Relaxed structures from a DFT study of the gas-phase reaction MoO2Br2 + Si(CH3)(OSiH3)3 → MoO(OSi(OSiH3)3)(CH3)Br2; second reactant: a molecular model of a methyl, surface modeled: a low-k organosilicate

They can include metastable forms and fragments. Learned potentials proposed many of the starting structures.

A free molecule (2 Br, 1 C, 12 H, 1 Mo, 5 O and 4 Si atoms, singlet), relaxed in ωB97X-D3(BJ):
25
pbc="F F F"
Mo 2.027 -0.687 -0.657
Br 2.804 0.194 1.489
Br 0.705 -0.484 -2.727
C 2.711 1.251 -1.308
H 1.988 2.01 -0.983
H 2.806 1.271 -2.4
H 3.683 1.45 -0.839
O 3.231 -1.705 -1.104
O 0.595 -1.518 0.179
Si -0.735 -0.646 0.644
O -2.036 -1.224 -0.095
Si -2.468 -2.136 -1.402
H -2.719 -1.247 -2.561
H -1.392 -3.104 -1.717
H -3.714 -2.855 -1.044
O -0.391 0.867 0.157
Si -1.17 2.024 -0.736
H -0.142 2.838 -1.422
H -2.074 1.389 -1.721
H -1.955 2.878 0.188
O -0.908 -0.724 2.233
Si -0.327 -0.095 3.644
H 0.091 1.312 3.432
H 0.818 -0.907 4.116
H -1.428 -0.151 4.634

The reactants' complex (2 Br, 1 C, 12 H, 1 Mo, 5 O and 4 Si atoms, singlet), relaxed in ωB97X-D3(BJ):
25
pbc="F F F"
Mo -2.287 -0.706 -1.698
Br -3.893 0.537 -0.361
Br -1.366 -2.917 -1.31
O -3.286 -1.085 -2.961
O -1.151 0.309 -2.368
C -0.176 2.366 -0.106
H 0.705 3.025 -0.049
H -0.913 2.713 0.635
H -0.617 2.457 -1.107
Si 0.311 0.635 0.264
O -1.043 -0.349 0.33
Si -1.55 -1.109 1.741
H -2.76 -1.885 1.405
H -1.859 -0.08 2.757
H -0.482 -2.015 2.22
O 0.937 0.518 1.765
Si 2.237 -0.261 2.419
H 2.027 -0.318 3.885
H 2.344 -1.636 1.871
H 3.477 0.495 2.114
O 1.375 -0.007 -0.766
Si 1.866 -0.14 -2.332
H 3.323 -0.419 -2.303
H 1.621 1.133 -3.052
H 1.161 -1.261 -2.994
